Relaxed crystal structures

BaErFe4O7 (C2), relaxed in r2SCAN+U:
{"group": "C2", "cell": {"a": 8.518, "b": 9.363, "c": 6.017, "beta": 132.42}, "sites": [["Ba", "2a", 0, 0, 0], ["Er", "2b", 0, 0.748, 0.5], ["Fe", "4c", 0.023, 0.3541, 0.7463], ["Fe", "4c", 0.2452, 0.6117, 0.2599], ["O", "2a", 0, 0.4783, 0], ["O", "2b", 0, 0.504, 0.5], ["O", "2b", 0, 0.9837, 0.5], ["O", "4c", 0.2002, 0.2234, 0.4108], ["O", "4c", 0.2006, 0.7703, 0.999]]}

FeAsO4 (I41md), relaxed in r2SCANh:
{"group": "I4_1md", "cell": {"a": 6.282, "c": 5.895}, "sites": [["Fe", "4a", 0, 0, 0], ["As", "4a", 0, 0, 0.5192], ["O", "8b", 0, 0.307, -0.0135], ["O", "8b", 0, 0.3092, 0.5288]]}

FeAsO4 (Cmcm), relaxed in r2SCANh:
{"group": "Cmcm", "cell": {"a": 5.431, "b": 8.048, "c": 6.348}, "sites": [["Fe", "4a", 0, 0, 0], ["As", "4c", 0, 0.3494, 0.25], ["O", "8f", 0, 0.2366, 0.0314], ["O", "8g", 0.2537, 0.4755, 0.25]]}

Fe3SbO4(AsO4)2 (P1), relaxed in r2SCAN+U:
{"group": "P1", "cell": {"a": 4.926, "b": 7.688, "c": 6.285, "alpha": 78.46, "beta": 90.07, "gamma": 110.59}, "sites": [["Sb", "1a", 0.0055, 0.825, 0.919], ["Fe", "1a", 0.0382, 0.8393, 0.4183], ["Fe", "1a", 0.9838, 0.1662, 0.0898], ["Fe", "1a", 0.9788, 0.1706, 0.5829], ["As", "1a", 0.3542, 0.5883, 0.2309], ["As", "1a", 0.6352, 0.394, 0.7838], ["O", "1a", 0.2077, 0.9779, 0.1241], ["O", "1a", 0.2133, 0.9723, 0.6427], ["O", "1a", 0.7959, 0.0047, 0.8717], ["O", "1a", 0.8271, 0.019, 0.3763], ["O", "1a", 0.7306, 0.6695, 0.1962], ["O", "1a", 0.7749, 0.6449, 0.7271], ["O", "1a", 0.2676, 0.3218, 0.7981], ["O", "1a", 0.2311, 0.3487, 0.2892], ["O", "1a", 0.2442, 0.6618, 0.9831], ["O", "1a", 0.2621, 0.6719, 0.4315], ["O", "1a", 0.7465, 0.3218, 0.0242], ["O", "1a", 0.7515, 0.3325, 0.5717]]}
